Relaxed structures: F-43m ZnS(110) on I-42d ZnGeP2(110)

2 cells of ZnS(110) on 1 of ZnGeP2(110), with [1-1-2] along [1-11]; the film is strained by +1.1% and −0.5% in the plane and +0.1% along its normal. The learned potential PET-MAD placed the film on the substrate, for up to three pairs of terminations. DFT then relaxed up to 6 Å on each side of the interface, with the rest of the substrate held and the rest of the film rigid, and the same atoms of each slab alone.

The interface (12 Ge, 24 P, 20 S and 32 Zn atoms), relaxed in r2SCAN+rVV10:
88
Lattice="6.5786 0 0 -2.093 6.2368 0 0 0 53.76" pbc="T T F"
P 3.183 2.4 6.59
P -1.108 5.587 6.827
Ge 3.02 0.316 7.314
Zn 5.2 3.268 7.294
Zn 2.287 3.079 8.726
Ge 6.547 0.007 8.817
P 2.269 5.442 8.819
P 0.045 2.339 8.877
P 3.331 2.358 10.76
Ge -1.044 3.129 10.774
P -1.039 5.459 10.751
Zn 1.181 6.234 10.78
Zn 0 0 12.687
P 0.047 2.352 12.67
Ge 2.243 3.118 12.687
P 2.271 5.444 12.703
Ge 3.289 0 14.607
P 3.317 2.326 14.591
Zn -1.046 3.118 14.607
P -1 5.47 14.623
Ge 0 0 16.528
P 0.028 2.326 16.544
Zn 2.243 3.118 16.528
P 2.29 5.47 16.512
Zn 3.289 0 18.448
Ge -1.046 3.118 18.448
P -1.018 5.444 18.432
P 3.336 2.352 18.464
Zn 0 0 20.369
P 0.047 2.352 20.353
Ge 2.243 3.118 20.369
P 2.271 5.444 20.385
Ge 3.289 0 22.289
P 3.317 2.326 22.273
Zn -1.046 3.118 22.289
P -1 5.47 22.305
P 0.026 2.326 24.226
Zn 2.241 3.119 24.218
P 2.291 5.469 24.181
Ge 4.484 6.236 24.209
Ge 5.52 3.126 26.124
P -1.003 5.45 26.102
Zn 1.214 6.215 26.121
P 3.331 2.335 26.162
P 0.029 2.358 28.043
Ge 2.203 3.236 27.986
Zn 4.428 6.22 28.002
P 2.235 5.499 28.068
S 3.213 2.408 29.927
Zn 5.48 3.232 29.904
Zn 1.097 6.222 29.925
S -1.118 5.545 30.006
Zn 6.444 0.092 31.875
S -0.099 2.427 31.857
Zn 2.09 3.232 31.859
S 2.156 5.555 31.892
S 3.196 2.432 33.741
Zn 3.146 0.099 33.778
Zn 5.396 3.217 33.765
S -1.136 5.547 33.767
Zn 6.443 0.096 35.658
S -0.091 2.429 35.657
Zn 2.107 3.215 35.658
S 2.152 5.548 35.657
Zn 3.153 0.096 37.558
S 3.198 2.429 37.557
Zn 5.396 3.215 37.558
S -1.137 5.548 37.557
Zn 6.443 0.096 39.458
S -0.091 2.429 39.457
Zn 2.107 3.215 39.458
S 2.152 5.548 39.457
Zn 3.153 0.096 41.358
S 3.198 2.429 41.357
Zn 5.396 3.215 41.358
S -1.137 5.548 41.357
Zn 6.436 0.105 43.23
Zn 2.1 3.223 43.23
S -0.103 2.442 43.275
S 2.14 5.56 43.275
S 3.2 2.433 45.137
S -1.136 5.551 45.137
Zn 3.158 0.098 45.232
Zn 5.4 3.216 45.232
Zn 6.132 0.32 46.616
Zn 1.796 3.438 46.616
S -0.165 2.483 47.17
S 2.077 5.602 47.17

The strained slab of F-43m ZnS(110) alone (20 S and 20 Zn atoms), relaxed in r2SCAN+rVV10:
40
Lattice="6.5786 0 0 -2.093 6.2368 0 0 0 30.72" pbc="T T F"
S 3.124 2.49 6.697
S -1.211 5.609 6.696
Zn 2.841 0.328 7.252
Zn 5.083 3.447 7.252
Zn 6.445 0.099 8.637
Zn 2.109 3.216 8.637
S -0.092 2.434 8.732
S 2.151 5.553 8.733
Zn 3.143 0.105 10.637
S 3.183 2.442 10.595
Zn 5.386 3.224 10.637
S -1.153 5.562 10.594
Zn 6.443 0.096 12.512
S -0.091 2.429 12.511
Zn 2.107 3.215 12.512
S 2.152 5.548 12.511
Zn 3.153 0.096 14.412
S 3.198 2.429 14.411
Zn 5.396 3.215 14.412
S -1.137 5.548 14.411
Zn 6.443 0.096 16.312
S -0.091 2.429 16.311
Zn 2.107 3.215 16.312
S 2.152 5.548 16.311
Zn 3.153 0.096 18.212
S 3.198 2.429 18.211
Zn 5.396 3.215 18.212
S -1.137 5.548 18.211
Zn 6.436 0.105 20.084
S -0.103 2.442 20.129
Zn 2.1 3.223 20.084
S 2.14 5.56 20.129
S 3.2 2.433 21.991
S -1.136 5.551 21.991
Zn 3.158 0.098 22.085
Zn 5.4 3.216 22.085
Zn 6.132 0.32 23.47
Zn 1.796 3.438 23.47
S -0.165 2.483 24.024
S 2.077 5.602 24.024
